Relaxed structures: I41/a BaWO4(001) on P63/mmc WSe2(0001)

3 cells of BaWO4(001) on 10 of WSe2(0001), with [100] along [1-100]; the film is strained by +1.9% and −2.0% in the plane and −0.1% along its normal. The learned potential PET-MAD placed the film on the substrate, for up to three pairs of terminations. DFT then relaxed up to 6 Å on each side of the interface, with the rest of the substrate held and the rest of the film rigid, and the same atoms of each slab alone.

The interface (18 Ba, 72 O, 80 Se and 58 W atoms), relaxed in r2SCAN+rVV10:
228
Lattice="0 5.7146 0 -16.4966 0 0 0 0 57.6" pbc="T T F"
Se -14.841 0.946 7.056
Se -11.541 0.946 7.056
Se -8.242 0.946 7.056
Se -4.942 0.946 7.056
Se -1.643 0.946 7.056
Se -16.49 3.803 7.056
Se -13.191 3.803 7.056
Se -9.892 3.803 7.056
Se -6.592 3.803 7.056
Se -3.293 3.803 7.056
W -16.493 1.898 8.72
W -13.194 1.898 8.72
W -9.894 1.898 8.72
W -6.595 1.898 8.72
W -3.296 1.898 8.72
W -14.843 4.755 8.72
W -11.544 4.755 8.72
W -8.245 4.755 8.72
W -4.945 4.755 8.72
W -1.646 4.755 8.72
Se -14.843 0.945 10.38
Se -11.544 0.945 10.38
Se -8.245 0.945 10.38
Se -4.945 0.945 10.38
Se -1.646 0.945 10.38
Se -16.493 3.803 10.38
Se -13.193 3.803 10.38
Se -9.894 3.803 10.38
Se -6.595 3.803 10.38
Se -3.296 3.803 10.38
Se -13.197 1.905 13.696
Se -9.898 1.905 13.696
Se -6.599 1.905 13.696
Se -3.299 1.905 13.696
Se 0 1.905 13.696
Se -14.847 4.762 13.696
Se -11.548 4.762 13.696
Se -8.248 4.762 13.696
Se -4.949 4.762 13.696
Se -1.65 4.762 13.696
W -14.847 0.952 15.363
W -11.548 0.952 15.363
W -8.248 0.952 15.363
W -4.949 0.952 15.363
W -1.65 0.952 15.363
W -13.197 3.81 15.363
W -9.898 3.81 15.363
W -6.599 3.81 15.363
W -3.299 3.81 15.363
W 0 3.81 15.363
Se -13.197 1.905 17.029
Se -9.898 1.905 17.029
Se -6.599 1.905 17.029
Se -3.299 1.905 17.029
Se 0 1.905 17.029
Se -14.847 4.762 17.029
Se -11.548 4.762 17.029
Se -8.248 4.762 17.029
Se -4.949 4.762 17.029
Se -1.65 4.762 17.029
Se -14.847 0.952 20.238
Se -11.548 0.952 20.238
Se -8.248 0.952 20.238
Se -4.949 0.952 20.238
Se -1.65 0.952 20.238
Se -13.197 3.81 20.238
Se -9.898 3.81 20.238
Se -6.599 3.81 20.238
Se -3.299 3.81 20.238
Se 0 3.81 20.238
W -13.197 1.905 21.904
W -9.898 1.905 21.904
W -6.599 1.905 21.904
W -3.299 1.905 21.904
W 0 1.905 21.904
W -14.847 4.762 21.904
W -11.548 4.762 21.904
W -8.248 4.762 21.904
W -4.949 4.762 21.904
W -1.65 4.762 21.904
Se -14.847 0.952 23.57
Se -11.548 0.952 23.57
Se -8.248 0.952 23.57
Se -4.949 0.952 23.57
Se -1.65 0.952 23.57
Se -13.197 3.81 23.57
Se -9.898 3.81 23.57
Se -6.599 3.81 23.57
Se -3.299 3.81 23.57
Se 0 3.81 23.57
Se -13.206 1.908 26.851
Se -9.902 1.913 26.852
Se -6.605 1.909 26.852
Se -3.302 1.915 26.851
Se -0.005 1.91 26.857
Se -14.854 4.762 26.857
Se -11.556 4.766 26.86
Se -8.252 4.77 26.851
Se -4.954 4.765 26.859
Se -1.653 4.772 26.859
W -14.853 0.953 28.522
W -11.553 0.964 28.517
W -8.254 0.957 28.522
W -4.952 0.962 28.517
W -1.656 0.964 28.524
W -13.207 3.806 28.525
W -9.897 3.817 28.518
W -6.61 3.811 28.521
W -3.3 3.816 28.524
W -0.007 3.813 28.524
Se -13.205 1.9 30.18
Se -9.904 1.918 30.185
Se -6.599 1.902 30.186
Se -3.309 1.917 30.18
Se -0.002 1.907 30.195
Se -14.854 4.761 30.19
Se -11.553 4.77 30.183
Se -8.251 4.77 30.187
Se -4.958 4.767 30.183
Se -1.653 4.777 30.191
O -3.536 0.542 33.017
O -9.068 0.605 33.008
O -14.59 0.671 33.001
O -1.982 2.982 32.994
O -13.049 3.118 33.046
O -7.571 3.086 33.01
Ba -11.02 4.672 33.917
Ba -5.534 4.656 33.909
Ba -0.023 4.663 33.894
W -8.291 1.827 34.02
W -2.769 1.778 34.021
W -13.791 1.856 34.038
O -12.477 1.011 34.933
O -6.963 1.017 34.924
O -4.07 2.609 34.947
O -1.475 0.967 34.972
O -15.079 2.648 35.011
O -9.582 2.618 34.99
O -12.518 3.925 36.082
O -7.019 3.923 36.079
O -1.524 3.914 36.075
O -15.04 5.409 36.075
O -9.538 5.406 36.079
O -4.047 5.394 36.079
Ba -11.041 1.799 37.063
Ba -5.531 1.8 37.054
Ba -0.04 1.799 37.068
W -13.787 4.658 37.099
W -8.284 4.656 37.102
W -2.783 4.655 37.099
O -13.036 0.243 38.079
O -7.537 0.243 38.079
O -2.038 0.243 38.079
O -14.535 3.358 38.082
O -9.036 3.358 38.082
O -3.537 3.358 38.082
O -15.786 0.244 39.138
O -10.287 0.244 39.138
O -4.788 0.244 39.138
O -11.789 3.361 39.131
O -6.29 3.361 39.131
O -0.792 3.361 39.131
W -11.038 4.657 40.113
W -5.54 4.657 40.113
W -0.041 4.657 40.113
Ba -13.786 1.8 40.189
Ba -8.287 1.8 40.189
Ba -2.788 1.8 40.189
O -15.28 3.96 41.157
O -9.781 3.96 41.157
O -4.282 3.96 41.157
O -12.299 5.348 41.158
O -6.8 5.348 41.158
O -1.301 5.348 41.158
O -15.277 1.105 42.332
O -9.778 1.105 42.332
O -4.279 1.105 42.332
O -12.298 2.491 42.334
O -6.799 2.491 42.334
O -1.3 2.491 42.334
Ba -13.787 4.657 43.302
Ba -8.288 4.657 43.302
Ba -2.789 4.657 43.302
W -11.036 1.8 43.377
W -5.537 1.8 43.377
W -0.038 1.8 43.377
O -11.786 0.501 44.356
O -6.287 0.501 44.356
O -0.788 0.501 44.356
O -15.785 3.101 44.354
O -10.286 3.101 44.354
O -4.788 3.101 44.354
O -14.539 0.504 45.406
O -9.04 0.504 45.406
O -3.541 0.504 45.406
O -13.036 3.101 45.413
O -7.538 3.101 45.413
O -2.039 3.101 45.413
W -13.787 1.8 46.386
W -8.288 1.8 46.386
W -2.789 1.8 46.386
Ba -11.037 4.657 46.455
Ba -5.538 4.657 46.455
Ba -0.039 4.657 46.455
O -12.519 1.066 47.401
O -7.02 1.066 47.401
O -1.522 1.066 47.401
O -15.054 2.534 47.402
O -9.555 2.534 47.402
O -4.056 2.534 47.402
O -12.483 3.851 48.587
O -6.984 3.851 48.587
O -1.485 3.851 48.587
O -15.082 5.47 48.572
O -9.583 5.47 48.572
O -4.084 5.47 48.572
W -13.786 4.664 49.526
W -8.287 4.664 49.526
W -2.788 4.664 49.526
Ba -11.032 1.802 49.578
Ba -5.533 1.802 49.578
Ba -0.034 1.802 49.578
O -13.01 0.187 50.52
O -7.511 0.187 50.52
O -2.012 0.187 50.52
O -14.573 3.437 50.524
O -9.075 3.437 50.524
O -3.576 3.437 50.524

The strained slab of I41/a BaWO4(001) alone (18 Ba, 72 O and 18 W atoms), relaxed in r2SCAN+rVV10:
108
Lattice="0 5.7146 0 -16.4966 0 0 0 0 30.72" pbc="T T F"
O -14.58 0.59 6.597
O -9.08 0.589 6.597
O -3.582 0.59 6.597
O -13.011 3.03 6.599
O -7.511 3.03 6.599
O -2.013 3.03 6.599
Ba -11.028 4.65 7.536
Ba -5.529 4.65 7.536
Ba -0.03 4.65 7.536
W -13.784 1.802 7.605
W -8.285 1.802 7.605
W -2.786 1.802 7.605
O -12.482 0.979 8.54
O -6.983 0.979 8.54
O -1.484 0.979 8.54
O -15.069 2.616 8.57
O -9.57 2.615 8.569
O -4.071 2.616 8.57
O -12.516 3.913 9.696
O -7.017 3.913 9.696
O -1.519 3.913 9.696
O -15.045 5.388 9.695
O -9.546 5.387 9.695
O -4.047 5.388 9.695
Ba -11.036 1.788 10.664
Ba -5.537 1.789 10.664
Ba -0.038 1.789 10.664
W -13.784 4.646 10.716
W -8.285 4.646 10.716
W -2.786 4.646 10.716
O -13.036 0.232 11.694
O -7.537 0.232 11.694
O -2.038 0.232 11.694
O -14.535 3.347 11.696
O -9.036 3.347 11.696
O -3.537 3.347 11.696
O -11.789 3.35 12.746
O -6.29 3.35 12.746
O -0.791 3.35 12.746
O -15.786 0.233 12.753
O -10.287 0.233 12.753
O -4.788 0.233 12.753
W -11.038 4.646 13.728
W -5.539 4.646 13.728
W -0.041 4.646 13.728
Ba -13.786 1.788 13.804
Ba -8.287 1.788 13.804
Ba -2.788 1.788 13.804
O -15.28 3.949 14.772
O -9.781 3.949 14.772
O -4.282 3.949 14.772
O -12.299 5.337 14.773
O -6.8 5.337 14.773
O -1.301 5.337 14.773
O -15.276 1.094 15.947
O -9.777 1.094 15.947
O -4.279 1.094 15.947
O -12.298 2.48 15.949
O -6.799 2.48 15.949
O -1.3 2.48 15.949
Ba -13.787 4.646 16.917
Ba -8.288 4.646 16.917
Ba -2.789 4.646 16.917
W -11.036 1.789 16.992
W -5.537 1.789 16.992
W -0.038 1.789 16.992
O -11.786 0.49 17.971
O -6.287 0.49 17.971
O -0.788 0.49 17.971
O -15.785 3.09 17.969
O -10.286 3.09 17.969
O -4.787 3.09 17.969
O -14.539 0.493 19.02
O -9.04 0.493 19.02
O -3.541 0.493 19.02
O -13.036 3.09 19.027
O -7.537 3.09 19.027
O -2.039 3.09 19.027
W -13.787 1.789 20.001
W -8.288 1.789 20.001
W -2.789 1.789 20.001
Ba -11.036 4.646 20.07
Ba -5.537 4.646 20.07
Ba -0.039 4.646 20.07
O -12.519 1.055 21.016
O -7.02 1.055 21.016
O -1.521 1.055 21.016
O -15.054 2.522 21.017
O -9.555 2.522 21.017
O -4.056 2.522 21.017
O -12.483 3.84 22.202
O -6.984 3.84 22.202
O -1.485 3.84 22.202
O -15.082 5.459 22.187
O -9.583 5.459 22.187
O -4.084 5.459 22.187
W -13.786 4.653 23.141
W -8.287 4.653 23.141
W -2.788 4.653 23.141
Ba -11.032 1.79 23.192
Ba -5.533 1.79 23.192
Ba -0.034 1.79 23.192
O -13.009 0.176 24.134
O -7.511 0.176 24.134
O -2.012 0.176 24.134
O -14.573 3.426 24.139
O -9.075 3.426 24.139
O -3.576 3.426 24.139
